Relaxed structures: Ni(111) on Ga2O3(11−20) (corundum structure)

The metal film is strained to fit the substrate, and the learned potential PET-MAD placed it. DFT then relaxed the substrate's upper half and the film's two nearest planes, with the rest of the film rigid.

The substrate's slab alone (32 Ga and 48 O atoms), relaxed in r2SCAN+rVV10:
80
Lattice="-7.2768 0 0 -0.9512 -10.5792 0 0 0 28.0924" pbc="T T F"
O -3.637 -10.457 5.504
O -7.749 -7.012 5.5
O -3.161 -5.167 5.504
O -7.274 -1.722 5.5
O -5.114 -7.927 5.604
O -4.638 -2.638 5.604
Ga -4.668 -6.184 6.149
Ga -4.193 -0.894 6.149
Ga -1.587 -5.909 6.341
Ga -1.111 -0.619 6.341
Ga -6.956 -8.42 6.355
Ga -6.481 -3.131 6.355
Ga -3.62 -8.813 6.456
Ga -3.145 -3.524 6.456
O -1.613 -9.216 6.819
O -1.137 -3.926 6.819
O -6.267 -10.26 6.999
O -5.792 -4.971 6.999
O -3.348 -7.06 7.215
O -2.873 -1.77 7.215
O -6.298 -7.873 8.026
O -5.823 -2.583 8.026
O -3.837 -9.68 8.183
O -1.228 -6.059 8.223
O -3.361 -4.391 8.183
O -0.752 -0.769 8.223
Ga -1.889 -9.426 8.789
Ga -1.414 -4.136 8.789
Ga -5.585 -9.409 8.854
Ga -6.791 -6.37 8.942
Ga -5.109 -4.12 8.854
Ga -6.316 -1.081 8.942
Ga -3.128 -6.384 8.963
Ga -2.652 -1.094 8.963
O -7.441 -9.776 9.644
O -4.901 -6.093 9.644
O -6.966 -4.487 9.644
O -4.425 -0.803 9.644
O -2.533 -7.934 9.865
O -2.057 -2.645 9.865
O -2.266 -5.307 10.443
O -1.791 -0.017 10.443
O -5.166 -8.691 10.677
O -7.194 -7.103 10.724
O -4.691 -3.401 10.677
O -6.718 -1.813 10.724
Ga -7.043 -9.01 11.337
Ga -3.369 -9.026 11.321
Ga -6.567 -3.72 11.337
Ga -2.893 -3.736 11.321
Ga -5.346 -6.746 11.448
Ga -4.87 -1.456 11.448
Ga -1.652 -6.769 11.536
Ga -1.176 -1.479 11.536
O -1.476 -8.697 12.066
O -3.599 -7.023 12.11
O -1 -3.408 12.066
O -3.123 -1.733 12.11
O -6.519 -10.488 12.275
O -6.044 -5.198 12.275
O -3.595 -9.691 13.072
O -3.12 -4.401 13.072
O -6.017 -7.574 13.341
O -5.542 -2.284 13.341
O -1.382 -6.563 13.488
O -0.906 -1.273 13.488
Ga -3.378 -6.154 13.845
Ga -2.903 -0.864 13.845
Ga -1.817 -8.537 13.957
Ga -6.687 -5.756 13.956
Ga -1.342 -3.248 13.957
Ga -6.212 -0.466 13.956
Ga -4.897 -8.807 14.155
Ga -4.421 -3.518 14.155
O -5.335 -10.549 14.709
O -4.86 -5.259 14.709
O -7.983 -9.646 14.795
O -3.389 -7.801 14.797
O -7.508 -4.357 14.795
O -2.913 -2.512 14.797

The strained film alone (60 Ni atoms), relaxed in r2SCAN+rVV10:
60
Lattice="-7.2768 0 0 -0.9512 -10.5792 0 0 0 28.0924" pbc="T T F"
Ni -6.535 -9.638 16.994
Ni -4.109 -9.638 16.994
Ni -1.684 -9.638 16.994
Ni -7.8 -7.522 16.994
Ni -5.374 -7.522 16.994
Ni -2.949 -7.522 16.994
Ni -6.639 -5.406 16.994
Ni -4.214 -5.406 16.994
Ni -1.788 -5.406 16.994
Ni -5.479 -3.29 16.994
Ni -3.053 -3.291 16.994
Ni -0.628 -3.291 16.994
Ni -6.744 -1.175 16.994
Ni -4.318 -1.175 16.994
Ni -1.893 -1.175 16.994
Ni -7.745 -8.923 18.986
Ni -5.32 -8.923 18.986
Ni -2.894 -8.923 18.986
Ni -6.585 -6.807 18.986
Ni -4.159 -6.807 18.986
Ni -1.734 -6.807 18.986
Ni -5.425 -4.691 18.986
Ni -2.999 -4.691 18.986
Ni -0.573 -4.691 18.986
Ni -6.69 -2.575 18.986
Ni -4.264 -2.575 18.986
Ni -1.839 -2.575 18.986
Ni -5.529 -0.46 18.986
Ni -3.104 -0.46 18.986
Ni -0.678 -0.46 18.986
Ni -7.693 -10.322 20.988
Ni -5.267 -10.322 20.988
Ni -2.842 -10.322 20.988
Ni -6.532 -8.206 20.988
Ni -4.107 -8.206 20.988
Ni -1.681 -8.206 20.988
Ni -7.798 -6.09 20.988
Ni -5.372 -6.09 20.988
Ni -2.946 -6.09 20.988
Ni -6.637 -3.974 20.988
Ni -4.212 -3.974 20.988
Ni -1.786 -3.974 20.988
Ni -5.477 -1.858 20.988
Ni -3.051 -1.858 20.988
Ni -0.625 -1.858 20.988
Ni -6.498 -9.616 22.989
Ni -4.072 -9.616 22.989
Ni -1.646 -9.616 22.989
Ni -7.763 -7.5 22.989
Ni -5.337 -7.5 22.989
Ni -2.912 -7.5 22.989
Ni -6.602 -5.385 22.989
Ni -4.177 -5.385 22.989
Ni -1.751 -5.385 22.989
Ni -5.442 -3.269 22.989
Ni -3.016 -3.269 22.989
Ni -0.591 -3.269 22.989
Ni -6.707 -1.153 22.989
Ni -4.281 -1.153 22.989
Ni -1.856 -1.153 22.989
